Relaxed structures from a DFT study of Pb on Si's site at the 30° Shockley partial in Si (Fd-3m)

They can include metastable forms and reference structures, such as a clean host or a free molecule. Learned potentials proposed many of the starting structures, and made any amorphous part.

The defect in the dipole's cell (PbSi575, charge +2), relaxed in r2SCAN:
576
Lattice="20.5541 -18.8822 0.9265 19.5229 18.8822 -0.7957 0 0 15.3992" pbc="T T T"
Si 11.99 9.025 -0.32
Si 27.564 9.829 -0.263
Si 16.498 5.886 -0.153
Si 25.382 6.671 -0.172
Si 25.36 9.021 -0.184
Si 14.231 9.802 -0.206
Si 14.257 12.17 -0.188
Si 16.55 3.529 -0.085
Si 23.228 3.529 -0.069
Si 23.171 5.883 -0.124
Si 18.723 6.664 -0.124
Si 18.704 9.023 -0.141
Si 20.927 9.804 -0.137
Si 20.936 12.163 -0.109
Si 16.496 12.949 -0.123
Si 23.154 12.949 -0.135
Si 23.191 15.307 -0.067
Si 21.018 2.741 -0.046
Si 16.557 15.312 -0.046
Si 18.796 16.108 -0.023
Si 12.376 -0.409 0.141
Si 18.913 -0.397 0.082
Si 14.55 0.389 0.069
Si 21.119 0.385 0.063
Si 12.42 -2.776 0.266
Si 25.762 -2.749 0.253
Si 28.066 -6.694 0.401
Si 10.285 -6.031 0.436
Si 10.28 -3.723 0.436
Si 30.282 -3.519 0.432
Si 30.294 -5.891 0.499
Si 8.044 -6.721 0.555
Si 5.874 -2.77 0.669
Si 32.567 -2.954 0.767
Si 5.954 -0.39 0.846
Si 3.788 0.412 0.94
Si 39.549 -0.405 1.068
Si 37.356 0.405 1.124
Pb 32.759 -0.389 1.209
Si 4.065 2.765 1.166
Si 6.332 3.53 1.244
Si 6.377 5.893 1.322
Si 33.12 3.593 1.447
Si 33.135 5.939 1.488
Si 8.626 6.643 1.521
Si 28.699 6.724 1.618
Si 28.685 9.062 1.634
Si 10.874 9.831 1.58
Si 9.185 -0.621 1.716
Si 10.949 2.694 1.681
Si 30.885 2.922 1.685
Si 13.134 5.878 1.68
Si 26.505 5.897 1.743
Si 15.355 9.025 1.733
Si 24.251 9.799 1.749
Si 13.172 3.515 1.762
Si 26.55 3.543 1.796
Si 19.841 5.88 1.81
Si 15.365 6.663 1.757
Si 22.058 6.662 1.801
Si 22.035 9.017 1.785
Si 17.586 9.806 1.779
Si 24.251 12.149 1.773
Si 17.603 12.168 1.807
Si 19.832 12.952 1.822
Si 24.479 0.389 1.944
Si 17.679 2.743 1.863
Si 24.351 2.744 1.856
Si 19.897 3.524 1.869
Si 19.884 15.311 1.897
Si 22.108 16.107 1.879
Si 15.595 -0.399 2.042
Si 22.273 -0.4 1.978
Si 28.761 -0.39 1.967
Si 11.245 0.37 2.039
Si 17.801 0.39 2.004
Si 17.963 -16.106 2.103
Si 20.19 -15.317 2.081
Si 20.179 -3.534 2.113
Si 15.725 -2.753 2.129
Si 22.398 -2.754 2.118
Si 20.244 -12.957 2.158
Si 15.823 -12.154 2.211
Si 22.473 -12.178 2.172
Si 15.822 -9.804 2.235
Si 22.488 -9.817 2.201
Si 18.04 -9.024 2.197
Si 24.72 -9.043 2.246
Si 18.016 -6.669 2.182
Si 24.707 -6.68 2.224
Si 13.569 -5.902 2.244
Si 20.235 -5.89 2.171
Si 13.525 -3.549 2.193
Si 26.903 -3.533 2.22
Si 26.938 -5.898 2.301
Si 9.167 -2.88 2.327
Si 29.129 -2.713 2.299
Si 29.198 -9.859 2.404
Si 11.386 -9.06 2.352
Si 11.373 -6.723 2.372
Si 30.719 0.712 2.394
Si 31.445 -6.672 2.462
Si 6.938 -5.953 2.498
Si 6.958 -3.615 2.545
Si 33.701 -5.933 2.666
Si 33.739 -3.572 2.732
Si 7.256 0.368 2.696
Si 36 -2.772 2.806
Si 2.719 -0.406 2.856
Si 0.528 0.401 2.912
Si 36.303 -0.419 3.054
Si 7.478 2.706 3.153
Si 34.187 0.463 3.263
Si 34.217 2.818 3.353
Si 32.028 6.722 3.431
Si 9.747 3.432 3.538
Si 9.752 5.822 3.479
Si 11.991 9.023 3.532
Si 29.782 3.753 3.58
Si 29.78 6.055 3.566
Si 11.986 6.644 3.579
Si 27.579 9.815 3.587
Si 14.316 2.736 3.728
Si 27.652 2.769 3.726
Si 16.493 5.881 3.698
Si 23.181 5.882 3.724
Si 18.719 6.662 3.726
Si 25.392 6.674 3.675
Si 18.704 9.022 3.707
Si 25.366 9.025 3.665
Si 14.231 9.798 3.65
Si 20.927 9.805 3.712
Si 14.255 12.165 3.675
Si 20.942 12.165 3.737
Si 16.491 12.951 3.733
Si 23.164 12.951 3.712
Si 21.026 2.742 3.802
Si 16.543 3.523 3.767
Si 23.236 3.527 3.779
Si 16.542 15.315 3.809
Si 23.213 15.31 3.777
Si 18.783 16.106 3.832
Si 18.955 -0.395 3.92
Si 25.496 -0.403 3.932
Si 14.438 0.386 3.95
Si 21.161 0.387 3.901
Si 27.66 0.396 3.871
Si 21.278 -16.113 4.002
Si 23.518 -15.32 4.022
Si 19.058 -2.75 4.028
Si 12.225 -0.427 4.048
Si 16.899 -15.286 4.055
Si 23.579 -12.96 4.101
Si 16.929 -12.935 4.122
Si 19.147 -12.16 4.091
Si 19.151 -9.804 4.12
Si 21.374 -9.029 4.122
Si 21.352 -6.672 4.106
Si 16.904 -5.89 4.108
Si 23.577 -5.899 4.134
Si 16.848 -3.536 4.053
Si 23.525 -3.542 4.067
Si 12.413 -2.772 4.123
Si 25.745 -2.75 4.108
Si 25.82 -12.187 4.164
Si 12.508 -9.828 4.248
Si 25.844 -9.82 4.185
Si 14.714 -9.024 4.168
Si 14.692 -6.674 4.158
Si 28.084 -9.043 4.301
Si 28.091 -6.663 4.251
Si 10.242 -5.91 4.293
Si 30.329 -5.843 4.348
Si 10.221 -3.55 4.299
Si 30.342 -3.453 4.286
Si 8.042 -6.721 4.406
Si 5.915 -2.789 4.51
Si 32.623 -2.726 4.643
Si 6.133 -0.428 4.632
Si 3.925 0.394 4.742
Si 30.907 0.641 4.797
Si 39.509 -0.41 4.961
Si 37.319 0.397 5.03
Si 4.085 2.757 5.005
Si 32.968 -0.393 5.052
Si 6.346 3.521 5.077
Si 6.386 5.889 5.162
Si 33.131 3.647 5.283
Si 33.138 5.977 5.343
Si 30.93 2.899 5.41
Si 8.631 6.645 5.365
Si 10.874 9.839 5.428
Si 10.921 2.679 5.546
Si 13.125 5.865 5.533
Si 28.689 6.741 5.525
Si 28.682 9.073 5.514
Si 13.157 3.498 5.617
Si 26.541 3.549 5.648
Si 26.496 5.903 5.601
Si 15.36 6.652 5.609
Si 22.06 6.662 5.646
Si 15.356 9.014 5.583
Si 22.035 9.016 5.633
Si 17.587 9.8 5.628
Si 24.25 9.797 5.599
Si 24.247 12.146 5.626
Si 28.961 -0.359 5.721
Si 17.684 2.743 5.708
Si 24.343 2.746 5.716
Si 19.9 3.525 5.715
Si 19.843 5.881 5.656
Si 17.609 12.162 5.652
Si 19.837 12.949 5.669
Si 19.893 15.308 5.739
Si 22.119 16.107 5.718
Si 15.631 -0.399 5.847
Si 17.829 0.391 5.825
Si 24.427 0.391 5.85
Si 20.186 -15.315 5.939
Si 22.235 -0.402 5.864
Si 17.961 -16.113 5.965
Si 20.241 -12.955 6.012
Si 22.47 -12.172 6.025
Si 18.042 -9.019 6.049
Si 18.015 -6.666 6.037
Si 20.233 -5.89 6.025
Si 13.531 -3.552 6.041
Si 20.176 -3.534 5.967
Si 15.73 -2.753 5.97
Si 22.393 -2.755 5.974
Si 11.089 0.349 5.988
Si 15.829 -12.142 6.059
Si 15.825 -9.795 6.087
Si 22.49 -9.811 6.052
Si 24.723 -9.034 6.098
Si 24.716 -6.671 6.073
Si 13.575 -5.905 6.087
Si 26.95 -5.883 6.148
Si 26.916 -3.515 6.065
Si 29.151 -2.693 6.137
Si 11.386 -9.062 6.177
Si 11.376 -6.726 6.173
Si 29.201 -9.855 6.251
Si 31.444 -6.66 6.312
Si 9.14 -2.87 6.304
Si 6.932 -5.956 6.352
Si 6.939 -3.619 6.423
Si 33.689 -5.902 6.51
Si 33.728 -3.531 6.586
Si 7.092 0.398 6.646
Si 35.989 -2.764 6.666
Si 2.788 -0.407 6.654
Si 0.597 0.401 6.723
Si 36.149 -0.399 6.929
Si 9.141 -0.619 6.959
Si 33.936 0.426 7.049
Si 7.448 2.725 7.021
Si 34.16 2.789 7.18
Si 9.745 5.828 7.331
Si 32.026 6.735 7.287
Si 9.731 3.441 7.394
Si 29.846 3.567 7.407
Si 29.825 5.924 7.404
Si 11.983 6.646 7.428
Si 11.991 9.025 7.377
Si 27.562 9.834 7.442
Si 16.5 5.88 7.546
Si 25.38 6.672 7.529
Si 25.359 9.022 7.517
Si 14.231 9.803 7.491
Si 14.258 12.172 7.507
Si 14.329 2.734 7.574
Si 27.66 2.769 7.567
Si 16.55 3.525 7.614
Si 23.227 3.53 7.633
Si 23.17 5.884 7.577
Si 18.724 6.663 7.575
Si 18.705 9.021 7.557
Si 20.928 9.803 7.562
Si 20.938 12.161 7.589
Si 16.498 12.949 7.575
Si 23.156 12.948 7.563
Si 16.558 15.31 7.649
Si 23.192 15.305 7.632
Si 25.627 -0.396 7.742
Si 27.836 0.421 7.655
Si 21.018 2.741 7.655
Si 18.799 16.105 7.674
Si 21.295 -16.113 7.845
Si 12.377 -0.409 7.841
Si 18.91 -0.397 7.785
Si 14.55 0.388 7.768
Si 21.114 0.386 7.769
Si 16.863 -15.314 7.904
Si 23.532 -15.321 7.862
Si 23.586 -12.961 7.944
Si 19.134 -12.17 7.942
Si 16.84 -3.533 7.906
Si 23.533 -3.536 7.915
Si 19.049 -2.75 7.88
Si 16.912 -12.954 7.971
Si 25.827 -12.193 8.008
Si 19.148 -9.811 7.97
Si 25.847 -9.824 8.032
Si 14.708 -9.026 8.021
Si 21.373 -9.031 7.973
Si 14.681 -6.676 8.012
Si 21.357 -6.672 7.955
Si 16.893 -5.888 7.96
Si 23.583 -5.894 7.982
Si 12.42 -2.776 7.965
Si 25.759 -2.748 7.954
Si 12.491 -9.804 8.103
Si 28.085 -9.043 8.149
Si 28.088 -6.662 8.101
Si 10.285 -6.03 8.135
Si 10.28 -3.722 8.135
Si 30.328 -3.449 8.14
Si 30.323 -5.84 8.2
Si 8.043 -6.718 8.257
Si 5.874 -2.771 8.367
Si 32.598 -2.719 8.513
Si 5.959 -0.391 8.543
Si 3.796 0.413 8.636
Si 39.559 -0.409 8.76
Si 37.368 0.398 8.81
Si 4.068 2.766 8.865
Si 6.334 3.531 8.943
Si 32.811 -0.377 8.966
Si 6.379 5.895 9.021
Si 33.116 3.618 9.141
Si 33.134 5.957 9.188
Si 8.627 6.646 9.219
Si 28.696 6.728 9.323
Si 28.684 9.065 9.338
Si 10.875 9.835 9.276
Si 9.185 -0.622 9.415
Si 10.948 2.693 9.38
Si 30.909 2.881 9.368
Si 13.134 5.876 9.378
Si 26.503 5.899 9.444
Si 15.358 9.017 9.425
Si 13.172 3.514 9.461
Si 26.55 3.545 9.498
Si 19.84 5.881 9.51
Si 15.367 6.657 9.453
Si 22.057 6.663 9.502
Si 22.035 9.018 9.486
Si 17.587 9.803 9.477
Si 24.25 9.8 9.45
Si 17.606 12.165 9.503
Si 24.25 12.15 9.473
Si 19.834 12.949 9.52
Si 24.478 0.39 9.65
Si 17.678 2.743 9.563
Si 24.35 2.745 9.557
Si 19.896 3.525 9.569
Si 19.886 15.308 9.594
Si 22.11 16.106 9.577
Si 15.593 -0.398 9.743
Si 22.272 -0.4 9.682
Si 28.831 -0.379 9.654
Si 11.245 0.369 9.738
Si 17.799 0.39 9.707
Si 17.969 -16.115 9.801
Si 20.192 -15.317 9.78
Si 20.179 -3.533 9.813
Si 15.725 -2.752 9.829
Si 22.397 -2.754 9.819
Si 20.244 -12.958 9.857
Si 15.824 -12.153 9.91
Si 22.473 -12.177 9.871
Si 15.824 -9.803 9.934
Si 22.49 -9.816 9.9
Si 18.04 -9.023 9.896
Si 24.722 -9.041 9.945
Si 18.017 -6.668 9.882
Si 24.71 -6.678 9.922
Si 13.569 -5.901 9.945
Si 20.235 -5.889 9.871
Si 13.524 -3.548 9.893
Si 26.904 -3.53 9.918
Si 26.941 -5.893 10
Si 9.167 -2.881 10.027
Si 29.128 -2.707 9.997
Si 30.891 0.618 9.966
Si 29.201 -9.854 10.101
Si 11.383 -9.053 10.054
Si 11.371 -6.717 10.073
Si 31.45 -6.666 10.156
Si 6.937 -5.951 10.199
Si 6.957 -3.613 10.245
Si 33.7 -5.916 10.348
Si 33.748 -3.55 10.417
Si 7.256 0.368 10.396
Si 36.013 -2.777 10.505
Si 2.73 -0.408 10.549
Si 0.545 0.401 10.598
Si 36.299 -0.421 10.724
Si 34.134 0.389 10.781
Si 7.477 2.706 10.852
Si 34.203 2.768 11.011
Si 32.025 6.729 11.128
Si 9.747 3.432 11.237
Si 9.752 5.821 11.177
Si 11.991 9.021 11.227
Si 29.796 3.718 11.262
Si 29.788 6.029 11.255
Si 11.986 6.642 11.276
Si 14.233 9.791 11.337
Si 27.578 9.817 11.289
Si 14.26 12.153 11.349
Si 14.315 2.736 11.428
Si 27.657 2.768 11.424
Si 16.492 5.882 11.398
Si 23.18 5.883 11.424
Si 18.718 6.663 11.426
Si 25.391 6.676 11.375
Si 18.703 9.022 11.407
Si 25.365 9.027 11.365
Si 20.926 9.806 11.412
Si 20.941 12.165 11.438
Si 16.494 12.945 11.429
Si 23.163 12.951 11.412
Si 21.026 2.742 11.502
Si 16.542 3.523 11.467
Si 23.235 3.528 11.479
Si 16.549 15.308 11.508
Si 23.213 15.31 11.478
Si 18.788 16.102 11.529
Si 18.954 -0.395 11.62
Si 25.53 -0.401 11.62
Si 21.159 0.388 11.602
Si 27.705 0.398 11.556
Si 21.282 -16.113 11.699
Si 16.886 -15.312 11.746
Si 23.521 -15.319 11.721
Si 19.058 -2.75 11.728
Si 12.223 -0.426 11.748
Si 14.437 0.386 11.65
Si 16.921 -12.953 11.818
Si 23.58 -12.96 11.799
Si 19.14 -12.169 11.789
Si 19.148 -9.811 11.818
Si 21.372 -9.033 11.821
Si 21.352 -6.674 11.805
Si 16.904 -5.89 11.807
Si 23.577 -5.9 11.832
Si 16.848 -3.536 11.753
Si 23.525 -3.542 11.765
Si 12.413 -2.772 11.824
Si 25.746 -2.75 11.806
Si 25.821 -12.187 11.862
Si 12.507 -9.823 11.947
Si 25.845 -9.82 11.883
Si 14.714 -9.024 11.867
Si 14.692 -6.675 11.857
Si 28.092 -6.665 11.949
Si 28.085 -9.044 11.999
Si 10.241 -5.909 11.994
Si 30.331 -5.849 12.043
Si 10.221 -3.549 12
Si 30.346 -3.46 11.978
Si 8.041 -6.719 12.108
Si 5.914 -2.788 12.21
Si 32.634 -2.745 12.335
Si 6.132 -0.427 12.334
Si 3.923 0.393 12.443
Si 30.946 0.611 12.428
Si 39.525 -0.412 12.636
Si 33.009 -0.408 12.656
Si 37.343 0.396 12.693
Si 4.085 2.756 12.705
Si 6.346 3.519 12.776
Si 33.134 3.632 12.949
Si 6.385 5.886 12.861
Si 33.139 5.966 13.028
Si 30.94 2.863 13.092
Si 8.63 6.641 13.064
Si 10.872 9.83 13.125
Si 10.92 2.681 13.246
Si 13.124 5.867 13.232
Si 28.695 6.728 13.214
Si 28.685 9.064 13.208
Si 13.157 3.5 13.317
Si 26.543 3.548 13.345
Si 26.499 5.901 13.299
Si 15.359 6.655 13.307
Si 22.06 6.662 13.347
Si 15.354 9.019 13.28
Si 22.034 9.017 13.334
Si 17.586 9.801 13.328
Si 24.249 9.797 13.299
Si 24.246 12.147 13.327
Si 29 -0.368 13.408
Si 17.683 2.745 13.409
Si 24.345 2.745 13.413
Si 19.9 3.526 13.415
Si 19.842 5.882 13.357
Si 17.607 12.163 13.353
Si 19.836 12.95 13.37
Si 19.893 15.31 13.441
Si 22.119 16.108 13.419
Si 15.63 -0.399 13.547
Si 17.827 0.391 13.525
Si 24.442 0.39 13.537
Si 20.188 -15.315 13.635
Si 22.245 -0.402 13.557
Si 17.965 -16.114 13.657
Si 20.241 -12.956 13.709
Si 22.47 -12.173 13.723
Si 22.489 -9.812 13.75
Si 18.042 -9.022 13.747
Si 18.015 -6.668 13.735
Si 20.233 -5.891 13.724
Si 13.531 -3.553 13.741
Si 20.176 -3.535 13.666
Si 15.73 -2.753 13.67
Si 22.394 -2.756 13.672
Si 11.088 0.35 13.687
Si 15.829 -12.148 13.754
Si 15.825 -9.799 13.784
Si 24.722 -9.037 13.796
Si 24.714 -6.673 13.771
Si 13.575 -5.906 13.787
Si 26.947 -5.889 13.845
Si 26.915 -3.52 13.761
Si 29.152 -2.708 13.826
Si 29.199 -9.861 13.949
Si 11.387 -9.064 13.879
Si 11.376 -6.727 13.874
Si 31.441 -6.673 14.008
Si 9.14 -2.869 14.004
Si 6.931 -5.954 14.053
Si 6.939 -3.617 14.124
Si 33.7 -5.945 14.188
Si 33.747 -3.591 14.249
Si 7.09 0.398 14.348
Si 35.994 -2.774 14.364
Si 2.78 -0.405 14.355
Si 0.585 0.399 14.421
Si 34.077 0.486 14.545
Si 36.221 -0.41 14.595
Si 9.14 -0.618 14.66
Si 7.448 2.725 14.722
Si 34.18 2.822 14.853
Si 9.744 5.828 15.032
Si 32.032 6.718 14.98
Si 9.732 3.442 15.094
Si 29.848 3.554 15.091
Si 29.829 5.913 15.094
Si 11.982 6.646 15.129
Si 27.845 0.42 15.337
Si 14.329 2.736 15.274
Si 27.659 2.766 15.264
Si 25.634 -0.398 15.432
Si 21.291 -16.115 15.544
Si 16.878 -15.296 15.596
Si 23.528 -15.325 15.562
Si 23.581 -12.966 15.644
Si 19.141 -12.164 15.641
Si 16.84 -3.535 15.605
Si 23.535 -3.535 15.613
Si 19.05 -2.751 15.579
Si 16.92 -12.941 15.669
Si 25.822 -12.202 15.707
Si 19.152 -9.807 15.669
Si 25.838 -9.836 15.731
Si 14.708 -9.03 15.719
Si 21.375 -9.029 15.672
Si 14.681 -6.679 15.711
Si 21.358 -6.671 15.654
Si 16.894 -5.89 15.659
Si 23.585 -5.894 15.681
Si 12.494 -9.816 15.8
Si 28.073 -9.065 15.849
